Relaxed structures from a DFT study of these cases:
- the reaction HexSH → C6H13S* + H* (by S-H scission, opening one of the surface's Si-O bonds; HexSH = hexanethiol) on amorphous SiO2 with 4.1 OH per nm²
- the reaction OH* + HexSH → C6H13S* + H2O (HexSH = hexanethiol) on amorphous SiO2 with 4.1 OH per nm²
- hexanethiol adsorbed on amorphous SiO2 with 4.1 OH per nm²

They can include metastable forms and reference structures, such as a clean host or a free molecule. Learned potentials proposed many of the starting structures, and made any amorphous part.

A slab (C6H26O60SSi29), relaxed in r2SCAN+rVV10 with the first 34 atoms held:
122
Lattice="12.0481 0 0 -0.1842 12.0409 0 0 0 32.5" pbc="T T F"
H 6.495 8.504 6
H 1.397 2.37 6.221
H 5.891 4.253 6.189
H 11.44 11.547 6.236
O 0.269 11.59 6.618
O 0.771 2.226 6.933
O 8.161 3.645 7.092
H 10.634 4.226 7.212
Si 6.606 3.958 7.436
Si 6.571 8.685 7.449
Si 0.771 0.764 7.654
O 7.192 10.182 7.744
H 2.94 4.14 7.884
Si 9.444 3.98 8.027
O 5.941 2.668 8.148
O 7.549 7.546 8.092
O 5.076 8.57 8.086
O 2.237 0.405 8.21
O 6.488 5.182 8.481
O 9.145 0.083 8.704
O 11.695 0.874 8.784
O 9.067 5.368 8.81
O 3.884 10.753 8.875
O 9.703 2.679 8.951
Si 7.654 6.183 8.968
Si 7.948 10.878 9
Si 3.326 0.06 9.346
Si 10.2 1.178 9.301
Si 4.285 9.267 9.312
O 8.806 9.659 9.647
O 2.968 8.441 9.835
O 6.863 11.426 10.101
O 5.329 9.28 10.562
O 2.308 11.819 10.685
Si 3.019 4.293 9.327
O 3.023 5.888 9.457
O 4.473 1.163 9.663
Si 5.37 2.513 9.671
O 4.382 3.741 9.993
O 1.802 3.584 10.138
O 7.322 6.419 10.536
Si 2.851 7.018 10.567
O 6.536 2.632 10.806
O 10.364 1.098 10.904
Si 9.199 9.471 11.212
O 1.402 6.775 11.257
O 10.689 9.995 11.474
O 11.733 3.276 11.57
O 4.129 7.03 11.58
Si 1.3 3.315 11.653
O 9.004 7.957 11.713
Si 7.112 11.487 11.707
O 9.054 3.173 11.805
Si 10.461 2.35 11.937
Si 4.962 8.401 11.911
O 7.974 0.861 12.011
Si 7.614 2.43 12.008
Si 7.659 7.08 11.967
Si 2.014 0.281 12.14
O 8.179 10.354 12.1
O 1.948 1.921 12.224
O 0.345 11.775 12.384
O 6.405 7.989 12.493
O 1.718 4.574 12.623
Si 1.191 6.125 12.733
O 5.878 11.333 12.743
O 3.973 9.269 12.844
Si 11.423 10.563 12.797
O 7.95 6.045 13.167
O 0.217 9.297 13.342
O 2.787 11.65 13.268
O 10.751 1.807 13.428
O 11.74 6.118 13.359
O 7.115 2.74 13.516
O 1.977 7.2 13.676
O 10.349 11.199 13.844
Si 3.374 10.289 13.949
H 3.873 3.092 14.273
H 4.358 5.418 14.419
Si 1.176 8.462 14.351
Si 5.957 11.279 14.396
Si 10.3 0.657 14.485
H 1.408 2.757 14.553
H 8.028 10.451 14.606
O 8.725 0.89 14.75
Si 8.274 6.449 14.723
O 9.736 7.174 14.744
Si 7.396 1.832 14.865
Si 11.228 6.591 14.851
O 2.268 9.529 14.861
O 7.125 10.255 14.884
O 4.571 10.677 14.943
O 6.215 0.731 14.977
H 7.064 8.326 15.145
H 2.788 5.241 15.162
C 4.021 3.486 15.285
C 3.847 4.998 15.292
O 7.149 7.386 15.371
O 0.182 7.752 15.419
H 5.047 3.237 15.571
O 8.396 5.093 15.618
H 4.419 7.608 15.589
O 11.102 0.747 15.867
S 1.331 2.934 15.883
H 9.304 4.932 15.932
O 11.15 5.32 15.86
H 11.902 1.29 15.973
H 7.624 3.684 16.047
H 11.928 4.749 15.981
H 3.331 1.654 16.208
C 3.117 2.722 16.239
O 7.362 2.748 16.17
C 4.364 5.693 16.546
C 4.056 7.185 16.533
H 2.968 7.321 16.535
H 5.447 5.545 16.627
H 3.227 3.06 17.271
H 3.922 5.247 17.445
H 5.757 7.845 17.69
C 4.669 7.942 17.699
H 4.425 9.005 17.653
H 4.304 7.556 18.655

A slab (C6H26O60SSi29), relaxed in r2SCAN+rVV10 with the first 34 atoms held:
122
Lattice="12.0481 0 0 -0.1842 12.0409 0 0 0 32.5" pbc="T T F"
H 6.495 8.504 6
H 1.397 2.37 6.221
H 5.891 4.253 6.189
H 11.44 11.547 6.236
O 0.269 11.59 6.618
O 0.771 2.226 6.933
O 8.161 3.645 7.092
H 10.634 4.226 7.212
Si 6.606 3.958 7.436
Si 6.571 8.685 7.449
Si 0.771 0.764 7.654
O 7.192 10.182 7.744
H 2.94 4.14 7.884
Si 9.444 3.98 8.027
O 5.941 2.668 8.148
O 7.549 7.546 8.092
O 5.076 8.57 8.086
O 2.237 0.405 8.21
O 6.488 5.182 8.481
O 9.145 0.083 8.704
O 11.695 0.874 8.784
O 9.067 5.368 8.81
O 3.884 10.753 8.875
O 9.703 2.679 8.951
Si 7.654 6.183 8.968
Si 7.948 10.878 9
Si 3.326 0.06 9.346
Si 10.2 1.178 9.301
Si 4.285 9.267 9.312
O 8.806 9.659 9.647
O 2.968 8.441 9.835
O 6.863 11.426 10.101
O 5.329 9.28 10.562
O 2.308 11.819 10.685
Si 3.021 4.294 9.326
O 3.03 5.889 9.453
O 4.473 1.162 9.663
Si 5.37 2.513 9.67
O 4.382 3.74 9.995
O 1.802 3.588 10.136
O 7.323 6.419 10.537
Si 2.853 7.017 10.564
O 6.537 2.629 10.804
O 10.36 1.097 10.904
O 1.4 6.769 11.248
Si 9.198 9.472 11.213
O 10.686 10 11.478
O 11.733 3.274 11.566
O 4.128 7.03 11.581
Si 1.3 3.316 11.651
O 9.003 7.959 11.715
Si 7.109 11.488 11.706
O 9.052 3.172 11.802
Si 10.46 2.35 11.937
Si 4.961 8.401 11.911
O 7.969 0.86 12.019
Si 7.612 2.431 12.009
Si 7.659 7.08 11.967
Si 2.013 0.282 12.14
O 8.176 10.354 12.101
O 1.949 1.922 12.222
O 0.343 11.779 12.386
O 6.404 7.987 12.493
O 1.715 4.575 12.621
Si 1.188 6.126 12.727
O 5.871 11.328 12.736
O 3.971 9.267 12.844
Si 11.415 10.572 12.802
O 7.951 6.045 13.168
O 2.784 11.649 13.268
O 10.75 1.813 13.429
O 11.738 6.117 13.353
O 0.203 9.306 13.357
O 7.11 2.749 13.513
O 1.97 7.21 13.663
O 10.34 11.212 13.846
Si 3.372 10.287 13.95
H 3.791 3.201 14.131
H 4.242 5.526 14.38
Si 1.17 8.464 14.351
Si 5.953 11.278 14.389
Si 10.29 0.669 14.49
H 1.356 2.733 14.543
H 8.02 10.432 14.554
Si 8.276 6.443 14.724
O 8.72 0.912 14.761
O 9.739 7.163 14.751
Si 7.38 1.84 14.864
Si 11.232 6.581 14.851
O 2.265 9.528 14.861
O 7.126 10.26 14.875
O 4.569 10.676 14.943
O 6.206 0.732 14.964
H 7.066 8.322 15.147
C 3.994 3.543 15.152
H 2.716 5.27 15.193
C 3.787 5.047 15.254
H 5.041 3.309 15.358
O 7.152 7.382 15.373
O 0.185 7.742 15.42
O 8.392 5.085 15.616
H 4.415 7.64 15.643
O 11.082 0.765 15.879
S 1.359 2.889 15.878
H 9.297 4.919 15.932
O 11.161 5.305 15.853
H 11.923 1.242 15.973
H 3.407 1.648 16.019
H 11.938 4.733 15.974
C 3.169 2.707 16.116
H 7.595 3.685 16.056
O 7.317 2.753 16.17
C 4.353 5.686 16.516
H 5.437 5.526 16.554
C 4.061 7.18 16.572
H 2.974 7.329 16.597
H 3.334 2.994 17.155
H 3.938 5.206 17.411
H 5.785 7.759 17.736
C 4.701 7.877 17.762
H 4.479 8.946 17.763
H 4.339 7.459 18.705

A slab (C6H26O60SSi29), relaxed in r2SCAN+rVV10 with the first 34 atoms held:
122
Lattice="12.0481 0 0 -0.1842 12.0409 0 0 0 32.5" pbc="T T F"
H 6.495 8.504 6
H 1.397 2.37 6.221
H 5.891 4.253 6.189
H 11.44 11.547 6.236
O 0.269 11.59 6.618
O 0.771 2.226 6.933
O 8.161 3.645 7.092
H 10.634 4.226 7.212
Si 6.606 3.958 7.436
Si 6.571 8.685 7.449
Si 0.771 0.764 7.654
O 7.192 10.182 7.744
H 2.94 4.14 7.884
Si 9.444 3.98 8.027
O 5.941 2.668 8.148
O 7.549 7.546 8.092
O 5.076 8.57 8.086
O 2.237 0.405 8.21
O 6.488 5.182 8.481
O 9.145 0.083 8.704
O 11.695 0.874 8.784
O 9.067 5.368 8.81
O 3.884 10.753 8.875
O 9.703 2.679 8.951
Si 7.654 6.183 8.968
Si 7.948 10.878 9
Si 3.326 0.06 9.346
Si 10.2 1.178 9.301
Si 4.285 9.267 9.312
O 8.806 9.659 9.647
O 2.968 8.441 9.835
O 6.863 11.426 10.101
O 5.329 9.28 10.562
O 2.308 11.819 10.685
Si 3.019 4.296 9.329
O 3.03 5.892 9.451
O 4.473 1.163 9.661
Si 5.368 2.513 9.67
O 4.386 3.744 9.991
O 1.808 3.598 10.153
O 7.324 6.42 10.536
Si 2.854 7.017 10.566
O 6.535 2.621 10.805
O 10.36 1.103 10.903
Si 9.198 9.473 11.213
O 1.407 6.766 11.26
O 10.683 10.006 11.484
O 11.737 3.287 11.562
O 4.132 7.029 11.579
Si 1.306 3.319 11.671
O 9.004 7.961 11.716
Si 7.109 11.491 11.705
O 9.047 3.181 11.784
Si 10.46 2.37 11.918
Si 4.963 8.4 11.911
O 7.973 0.861 12.033
Si 7.613 2.434 12.007
Si 7.662 7.079 11.967
Si 2.015 0.286 12.141
O 8.177 10.357 12.103
O 1.95 1.919 12.217
O 0.345 11.777 12.39
O 6.408 7.987 12.495
O 1.723 4.575 12.642
Si 1.199 6.123 12.742
O 5.869 11.33 12.731
O 3.976 9.264 12.849
Si 11.419 10.573 12.805
O 7.96 6.042 13.164
O 2.791 11.647 13.261
O 10.732 1.825 13.407
O 11.75 6.121 13.371
O 0.194 9.305 13.368
O 7.119 2.756 13.515
O 1.98 7.217 13.671
Si 3.375 10.29 13.948
O 10.338 11.219 13.855
Si 1.175 8.466 14.356
Si 5.955 11.278 14.382
Si 10.285 0.689 14.457
H 3.916 5.311 14.547
H 8.007 10.39 14.466
H 3.147 3.017 14.746
Si 8.294 6.43 14.72
O 9.752 7.158 14.75
O 8.736 0.946 14.812
Si 7.371 1.857 14.872
Si 11.246 6.577 14.871
O 2.261 9.541 14.86
O 7.136 10.262 14.86
O 4.574 10.677 14.942
O 6.219 0.73 14.959
H 7.058 8.293 15.138
O 7.167 7.361 15.379
O 0.195 7.749 15.434
C 3.518 4.996 15.517
H 2.46 5.286 15.52
H 4.4 7.59 15.516
H 4.669 3.18 15.612
C 3.615 3.48 15.621
O 8.419 5.067 15.604
O 11.24 0.894 15.75
H 9.325 4.914 15.929
O 11.168 5.314 15.881
H 7.577 3.697 16.063
H 0.76 2.331 16.2
O 7.28 2.771 16.175
H 11.96 4.819 16.177
C 4.047 7.265 16.502
H 2.973 7.485 16.535
H 11.037 0.445 16.572
H 5.309 5.523 16.599
C 4.238 5.76 16.622
H 3.146 1.815 16.927
C 3.004 2.895 16.885
S 1.213 3.201 17.119
H 4.612 9.129 17.461
H 3.873 5.443 17.606
H 5.829 7.853 17.575
C 4.756 8.054 17.592
H 3.467 3.313 17.779
H 4.378 7.782 18.58

A slab (C6H26O60SSi29), relaxed in r2SCAN+rVV10 with the first 34 atoms held:
122
Lattice="12.0481 0 0 -0.1842 12.0409 0 0 0 32.5" pbc="T T F"
H 6.495 8.504 6
H 1.397 2.37 6.221
H 5.891 4.253 6.189
H 11.44 11.547 6.236
O 0.269 11.59 6.618
O 0.771 2.226 6.933
O 8.161 3.645 7.092
H 10.634 4.226 7.212
Si 6.606 3.958 7.436
Si 6.571 8.685 7.449
Si 0.771 0.764 7.654
O 7.192 10.182 7.744
H 2.94 4.14 7.884
Si 9.444 3.98 8.027
O 5.941 2.668 8.148
O 7.549 7.546 8.092
O 5.076 8.57 8.086
O 2.237 0.405 8.21
O 6.488 5.182 8.481
O 9.145 0.083 8.704
O 11.695 0.874 8.784
O 9.067 5.368 8.81
O 3.884 10.753 8.875
O 9.703 2.679 8.951
Si 7.654 6.183 8.968
Si 7.948 10.878 9
Si 3.326 0.06 9.346
Si 10.2 1.178 9.301
Si 4.285 9.267 9.312
O 8.806 9.659 9.647
O 2.968 8.441 9.835
O 6.863 11.426 10.101
O 5.329 9.28 10.562
O 2.308 11.819 10.685
Si 3.016 4.292 9.331
O 3.007 5.889 9.457
O 4.471 1.165 9.661
Si 5.368 2.515 9.671
O 4.387 3.748 9.99
O 1.812 3.587 10.162
O 7.323 6.414 10.538
Si 2.851 7.018 10.569
O 6.534 2.62 10.809
O 10.358 1.092 10.901
Si 9.205 9.468 11.21
O 1.411 6.777 11.283
O 10.699 9.976 11.484
O 11.736 3.269 11.567
O 4.139 7.029 11.567
Si 1.303 3.304 11.677
O 9.007 7.954 11.707
Si 7.115 11.486 11.704
O 9.052 3.175 11.777
Si 10.458 2.351 11.925
Si 4.966 8.398 11.908
O 7.974 0.857 12.033
Si 7.619 2.43 12.005
Si 7.661 7.081 11.965
Si 2.016 0.274 12.146
O 8.187 10.356 12.098
O 1.953 1.909 12.229
O 0.345 11.766 12.382
O 6.413 7.998 12.487
O 1.704 4.565 12.653
O 5.875 11.324 12.731
Si 1.193 6.116 12.753
Si 11.429 10.555 12.803
O 3.977 9.252 12.854
O 7.952 6.061 13.177
O 2.781 11.623 13.268
O 10.724 1.806 13.413
H 4.336 4.887 13.369
O 11.737 6.125 13.377
O 0.229 9.298 13.369
O 7.144 2.752 13.518
O 1.982 7.178 13.711
O 10.343 11.194 13.842
Si 3.384 10.277 13.957
H 5.054 6.27 14.204
H 5.787 4.67 14.336
C 4.837 5.205 14.287
Si 1.188 8.453 14.371
Si 5.965 11.283 14.382
Si 10.311 0.654 14.476
H 8.041 10.446 14.535
H 3.088 3.124 14.726
Si 8.256 6.484 14.731
O 9.731 7.188 14.746
O 8.76 0.946 14.824
Si 7.4 1.854 14.874
Si 11.218 6.605 14.86
O 2.294 9.503 14.884
O 7.151 10.275 14.866
O 4.586 10.678 14.941
O 6.237 0.735 14.958
H 7.085 8.39 15.139
O 7.154 7.451 15.374
O 0.187 7.746 15.442
C 3.988 4.913 15.511
H 3.071 5.515 15.473
C 3.61 3.444 15.637
O 8.349 5.135 15.641
H 4.514 2.831 15.71
O 11.256 0.672 15.773
O 11.098 5.34 15.881
H 1.656 1.516 15.998
H 7.549 3.718 16.048
H 9.249 4.965 15.965
O 7.313 2.776 16.175
H 11.859 4.889 16.256
H 11.257 1.436 16.381
H 4.521 5.231 16.414
C 2.723 3.186 16.844
H 1.877 3.889 16.807
C 2.194 1.762 16.919
H 3.034 1.062 16.985
H 3.265 3.431 17.765
H 0.874 0.502 18.08
C 1.287 1.508 18.113
S 11.926 2.691 18.081
H 11.108 2.026 18.912
H 1.823 1.652 19.051

A slab (C6H26O60SSi29), relaxed in r2SCAN+rVV10 with the first 34 atoms held:
122
Lattice="12.0481 0 0 -0.1842 12.0409 0 0 0 32.5" pbc="T T F"
H 6.495 8.504 6
H 1.397 2.37 6.221
H 5.891 4.253 6.189
H 11.44 11.547 6.236
O 0.269 11.59 6.618
O 0.771 2.226 6.933
O 8.161 3.645 7.092
H 10.634 4.226 7.212
Si 6.606 3.958 7.436
Si 6.571 8.685 7.449
Si 0.771 0.764 7.654
O 7.192 10.182 7.744
H 2.94 4.14 7.884
Si 9.444 3.98 8.027
O 5.941 2.668 8.148
O 7.549 7.546 8.092
O 5.076 8.57 8.086
O 2.237 0.405 8.21
O 6.488 5.182 8.481
O 9.145 0.083 8.704
O 11.695 0.874 8.784
O 9.067 5.368 8.81
O 3.884 10.753 8.875
O 9.703 2.679 8.951
Si 7.654 6.183 8.968
Si 7.948 10.878 9
Si 3.326 0.06 9.346
Si 10.2 1.178 9.301
Si 4.285 9.267 9.312
O 8.806 9.659 9.647
O 2.968 8.441 9.835
O 6.863 11.426 10.101
O 5.329 9.28 10.562
O 2.308 11.819 10.685
Si 3.017 4.294 9.328
O 3.015 5.89 9.462
O 4.471 1.164 9.662
Si 5.369 2.514 9.671
O 4.383 3.744 9.991
O 1.804 3.587 10.146
O 7.321 6.419 10.536
Si 2.853 7.02 10.573
O 6.531 2.628 10.81
O 10.36 1.096 10.902
Si 9.202 9.47 11.212
O 1.41 6.781 11.279
O 10.692 9.992 11.477
O 11.731 3.276 11.561
O 4.135 7.03 11.579
Si 1.297 3.313 11.659
O 9.006 7.956 11.711
Si 7.114 11.487 11.706
O 9.049 3.176 11.79
Si 10.457 2.354 11.928
Si 4.965 8.402 11.911
O 7.972 0.861 12.019
Si 7.613 2.431 12.01
Si 7.66 7.082 11.965
Si 2.014 0.281 12.141
O 8.182 10.355 12.099
O 1.95 1.92 12.226
O 0.344 11.775 12.382
O 6.41 7.995 12.491
O 1.708 4.569 12.638
Si 1.19 6.122 12.749
O 5.878 11.328 12.741
O 3.972 9.265 12.846
Si 11.428 10.56 12.798
O 7.949 6.048 13.168
O 0.232 9.295 13.336
O 2.786 11.647 13.267
O 10.74 1.813 13.416
O 11.732 6.132 13.361
O 7.127 2.742 13.522
O 1.979 7.178 13.713
O 10.353 11.197 13.848
Si 3.377 10.288 13.949
Si 1.178 8.461 14.359
Si 5.961 11.279 14.393
Si 10.313 0.661 14.479
H 2.038 2.842 14.641
H 8.034 10.458 14.621
Si 8.265 6.459 14.723
O 9.724 7.193 14.744
O 8.743 0.894 14.776
Si 7.407 1.834 14.871
Si 11.214 6.609 14.85
O 2.273 9.526 14.864
O 7.128 10.256 14.883
O 4.574 10.678 14.942
O 6.228 0.731 14.973
H 3.58 4.951 15.097
H 7.049 8.332 15.133
O 7.137 7.395 15.368
O 0.167 7.769 15.423
H 4.4 2.686 15.562
O 8.389 5.107 15.623
H 3.663 7.409 15.75
O 11.177 0.77 15.826
S 1.377 3.038 15.794
H 5.191 5.035 15.772
H 11.923 1.394 15.863
H 11.905 4.74 15.908
H 9.298 4.944 15.929
O 11.139 5.337 15.859
H 7.617 3.692 16.043
C 4.152 4.785 16.017
O 7.364 2.754 16.173
C 4.105 3.312 16.411
C 3.97 7.196 16.78
H 5.054 7.331 16.799
C 2.777 2.811 16.951
C 3.648 5.74 17.093
H 2.832 1.75 17.194
H 4.849 3.12 17.19
H 2.56 5.63 17.206
H 3.558 9.205 17.491
H 2.211 8.083 17.694
C 3.3 8.173 17.734
H 2.473 3.351 17.848
H 4.086 5.472 18.063
H 3.609 7.984 18.765

A slab (C6H26O60SSi29), relaxed in r2SCAN+rVV10 with the first 34 atoms held:
122
Lattice="12.0481 0 0 -0.1842 12.0409 0 0 0 32.5" pbc="T T F"
H 6.495 8.504 6
H 1.397 2.37 6.221
H 5.891 4.253 6.189
H 11.44 11.547 6.236
O 0.269 11.59 6.618
O 0.771 2.226 6.933
O 8.161 3.645 7.092
H 10.634 4.226 7.212
Si 6.606 3.958 7.436
Si 6.571 8.685 7.449
Si 0.771 0.764 7.654
O 7.192 10.182 7.744
H 2.94 4.14 7.884
Si 9.444 3.98 8.027
O 5.941 2.668 8.148
O 7.549 7.546 8.092
O 5.076 8.57 8.086
O 2.237 0.405 8.21
O 6.488 5.182 8.481
O 9.145 0.083 8.704
O 11.695 0.874 8.784
O 9.067 5.368 8.81
O 3.884 10.753 8.875
O 9.703 2.679 8.951
Si 7.654 6.183 8.968
Si 7.948 10.878 9
Si 3.326 0.06 9.346
Si 10.2 1.178 9.301
Si 4.285 9.267 9.312
O 8.806 9.659 9.647
O 2.968 8.441 9.835
O 6.863 11.426 10.101
O 5.329 9.28 10.562
O 2.308 11.819 10.685
Si 3.016 4.292 9.33
O 3.01 5.889 9.455
O 4.469 1.166 9.661
Si 5.366 2.515 9.668
O 4.387 3.749 9.988
O 1.812 3.587 10.16
O 7.327 6.418 10.538
Si 2.852 7.017 10.567
O 6.537 2.621 10.796
O 10.355 1.092 10.902
Si 9.198 9.477 11.215
O 1.408 6.783 11.273
O 10.681 10.01 11.509
O 11.735 3.265 11.557
O 4.137 7.022 11.571
Si 1.302 3.305 11.674
O 9.009 7.962 11.709
Si 7.109 11.492 11.704
O 9.046 3.179 11.773
Si 10.452 2.357 11.919
Si 4.968 8.395 11.905
O 7.969 0.862 12.029
Si 7.611 2.435 11.999
Si 7.666 7.082 11.967
Si 2.018 0.278 12.146
O 8.177 10.36 12.103
O 1.955 1.911 12.23
O 0.343 11.783 12.397
O 6.413 7.995 12.486
O 1.684 4.571 12.647
Si 1.175 6.12 12.739
O 5.864 11.325 12.725
O 3.966 9.242 12.844
Si 11.414 10.585 12.827
O 7.966 6.064 13.175
O 11.714 6.147 13.347
O 2.776 11.617 13.273
O 10.715 1.825 13.414
O 0.206 9.321 13.39
O 7.116 2.76 13.5
O 1.963 7.181 13.704
O 10.358 11.243 13.892
Si 3.378 10.264 13.953
H 4.24 6.188 14.146
Si 1.164 8.452 14.371
Si 5.955 11.287 14.376
Si 10.263 0.712 14.497
S 4.843 5.054 14.542
H 8.046 10.493 14.558
Si 8.229 6.479 14.737
O 8.706 0.962 14.812
Si 11.199 6.593 14.844
O 9.712 7.176 14.772
O 6.186 0.743 14.944
Si 7.341 1.872 14.863
O 2.286 9.491 14.881
O 7.153 10.299 14.868
O 4.589 10.647 14.932
H 7.108 8.419 15.13
O 7.147 7.478 15.368
O 0.166 7.737 15.434
H 1.781 1.807 15.542
H 2.162 4.306 15.458
O 8.316 5.141 15.664
O 11.118 5.298 15.83
O 11.05 0.908 15.89
H 12.01 0.921 15.91
H 7.505 3.734 16.028
H 11.899 4.756 15.981
H 9.22 4.952 15.967
O 7.221 2.804 16.153
H 3.904 2.773 16.315
C 4.72 5.377 16.332
H 3.539 0.251 16.486
C 2.394 4.299 16.531
H 2.839 6.407 16.487
C 2.026 1.793 16.616
H 5.29 6.278 16.555
H 5.245 4.535 16.789
H 1.733 11.655 16.764
C 2.988 2.942 16.888
C 3.296 5.486 16.863
C 2.596 0.436 17.003
H 1.455 4.423 17.088
H 1.094 1.981 17.166
H 3.275 2.931 17.947
H 3.361 5.596 17.952
H 2.795 0.395 18.076

A slab (H12O60Si29), relaxed in r2SCAN+rVV10 with the first 34 atoms held:
101
Lattice="12.0481 0 0 -0.1842 12.0409 0 0 0 32.5" pbc="T T F"
H 6.495 8.504 6
H 1.397 2.37 6.221
H 5.891 4.253 6.189
H 11.44 11.547 6.236
O 0.269 11.59 6.618
O 0.771 2.226 6.933
O 8.161 3.645 7.092
H 10.634 4.226 7.212
Si 6.606 3.958 7.436
Si 6.571 8.685 7.449
Si 0.771 0.764 7.654
O 7.192 10.182 7.744
H 2.94 4.14 7.884
Si 9.444 3.98 8.027
O 5.941 2.668 8.148
O 7.549 7.546 8.092
O 5.076 8.57 8.086
O 2.237 0.405 8.21
O 6.488 5.182 8.481
O 9.145 0.083 8.704
O 11.695 0.874 8.784
O 9.067 5.368 8.81
O 3.884 10.753 8.875
O 9.703 2.679 8.951
Si 7.654 6.183 8.968
Si 7.948 10.878 9
Si 3.326 0.06 9.346
Si 10.2 1.178 9.301
Si 4.285 9.267 9.312
O 8.806 9.659 9.647
O 2.968 8.441 9.835
O 6.863 11.426 10.101
O 5.329 9.28 10.562
O 2.308 11.819 10.685
Si 3.016 4.295 9.329
O 3.018 5.892 9.452
O 4.471 1.164 9.661
Si 5.367 2.515 9.67
O 4.383 3.746 9.988
O 1.807 3.599 10.157
O 7.325 6.42 10.537
Si 2.856 7.018 10.567
O 6.529 2.627 10.81
O 10.354 1.096 10.902
Si 9.198 9.475 11.215
O 1.412 6.777 11.271
O 10.685 9.998 11.498
O 11.73 3.279 11.553
O 4.138 7.026 11.573
Si 1.298 3.309 11.67
O 9.002 7.963 11.717
Si 7.107 11.493 11.704
O 9.043 3.182 11.778
Si 10.452 2.364 11.915
Si 4.962 8.4 11.91
O 7.966 0.864 12.028
Si 7.608 2.437 12.011
Si 7.658 7.084 11.967
Si 2.014 0.279 12.143
O 8.182 10.366 12.104
O 1.948 1.913 12.217
O 0.339 11.778 12.378
O 6.408 7.998 12.49
O 1.691 4.567 12.652
Si 1.182 6.118 12.738
O 5.865 11.324 12.724
O 3.964 9.253 12.845
Si 11.429 10.569 12.812
O 7.945 6.054 13.172
O 11.716 6.138 13.34
O 2.771 11.622 13.268
O 10.726 1.83 13.406
O 0.225 9.304 13.361
O 7.13 2.755 13.522
O 1.967 7.168 13.711
O 10.372 11.215 13.885
Si 3.372 10.273 13.955
Si 1.174 8.447 14.365
H 8.004 10.389 14.435
Si 5.954 11.275 14.377
Si 10.304 0.694 14.47
Si 8.239 6.46 14.734
O 8.745 0.927 14.797
Si 11.199 6.596 14.831
O 9.708 7.181 14.764
O 7.141 10.262 14.847
Si 7.386 1.846 14.874
O 2.28 9.497 14.879
O 4.576 10.667 14.937
O 6.225 0.725 14.951
H 7.03 8.339 15.139
O 7.114 7.402 15.371
O 0.155 7.746 15.42
O 8.347 5.107 15.631
O 11.255 0.953 15.753
H 11.806 4.627 15.799
O 11.122 5.301 15.821
H 9.253 4.924 15.927
H 7.543 3.693 16.07
O 7.324 2.748 16.185
H 11.242 0.331 16.481

A slab (C6H24O59SSi29), relaxed in r2SCAN+rVV10 with the first 34 atoms held:
119
Lattice="12.0481 0 0 -0.1842 12.0409 0 0 0 32.5" pbc="T T F"
H 6.495 8.504 6
H 1.397 2.37 6.221
H 5.891 4.253 6.189
H 11.44 11.547 6.236
O 0.269 11.59 6.618
O 0.771 2.226 6.933
O 8.161 3.645 7.092
H 10.634 4.226 7.212
Si 6.606 3.958 7.436
Si 6.571 8.685 7.449
Si 0.771 0.764 7.654
O 7.192 10.182 7.744
H 2.94 4.14 7.884
Si 9.444 3.98 8.027
O 5.941 2.668 8.148
O 7.549 7.546 8.092
O 5.076 8.57 8.086
O 2.237 0.405 8.21
O 6.488 5.182 8.481
O 9.145 0.083 8.704
O 11.695 0.874 8.784
O 9.067 5.368 8.81
O 3.884 10.753 8.875
O 9.703 2.679 8.951
Si 7.654 6.183 8.968
Si 7.948 10.878 9
Si 3.326 0.06 9.346
Si 10.2 1.178 9.301
Si 4.285 9.267 9.312
O 8.806 9.659 9.647
O 2.968 8.441 9.835
O 6.863 11.426 10.101
O 5.329 9.28 10.562
O 2.308 11.819 10.685
Si 3.013 4.298 9.331
O 3.019 5.894 9.459
O 4.47 1.163 9.659
Si 5.364 2.514 9.666
O 4.378 3.742 9.989
O 1.797 3.614 10.162
O 7.318 6.445 10.522
Si 2.859 7.021 10.573
O 6.533 2.621 10.794
O 10.337 1.092 10.904
Si 9.192 9.484 11.216
O 1.41 6.793 11.273
O 10.667 10.038 11.498
O 11.72 3.266 11.551
O 4.141 7.028 11.579
Si 1.286 3.317 11.672
O 9.018 7.971 11.723
Si 7.088 11.492 11.708
O 9.031 3.172 11.791
Si 10.441 2.355 11.926
Si 4.976 8.395 11.918
Si 7.59 2.439 12.014
Si 7.681 7.076 11.953
Si 2.012 0.292 12.138
O 7.938 0.862 12.061
O 8.158 10.353 12.108
O 1.961 1.928 12.212
O 0.326 11.821 12.371
O 6.424 7.966 12.502
O 1.657 4.584 12.657
Si 1.151 6.138 12.736
O 5.837 11.303 12.712
Si 11.408 10.62 12.809
O 3.974 9.245 12.857
O 8.023 5.959 13.058
O 11.68 6.185 13.327
O 0.219 9.358 13.348
O 2.754 11.62 13.266
O 10.722 1.827 13.416
O 7.061 2.794 13.5
O 1.929 7.187 13.721
O 10.36 11.259 13.889
Si 3.374 10.276 13.955
H 7.847 10.13 14.225
Si 1.144 8.483 14.353
Si 5.945 11.295 14.371
Si 10.246 0.722 14.501
Si 8.312 6.061 14.658
O 8.715 1.079 14.827
Si 11.203 6.595 14.849
O 9.647 7.005 14.845
O 6.153 0.766 14.905
Si 7.3 1.894 14.863
H 3.183 2.663 14.859
O 2.269 9.508 14.879
O 7.193 10.414 14.871
O 4.563 10.688 14.941
H 1.466 2.55 15.252
O 8.747 4.616 15.289
H 2.247 4.932 15.363
O 0.095 7.811 15.403
S 6.544 6.81 15.492
H 9.667 4.572 15.611
C 2.45 2.805 15.655
O 11.31 5.295 15.834
O 11.08 0.903 15.877
H 11.86 0.366 16.021
H 4.624 4.394 16.009
H 0.121 4.894 16.005
H 7.689 3.566 16.14
O 7.115 2.781 16.188
C 2.493 4.236 16.177
H 3.829 6.706 16.186
H 2.686 2.094 16.45
C 3.852 4.635 16.746
H 1.74 4.371 16.968
H 6.55 5.024 17.122
C 3.92 6.116 17.105
C 6.495 6.109 17.192
H 4.069 4.02 17.628
H 3.057 6.384 17.724
H 7.348 6.476 17.761
C 5.187 6.53 17.855
H 5.186 7.614 17.998
H 5.183 6.076 18.852
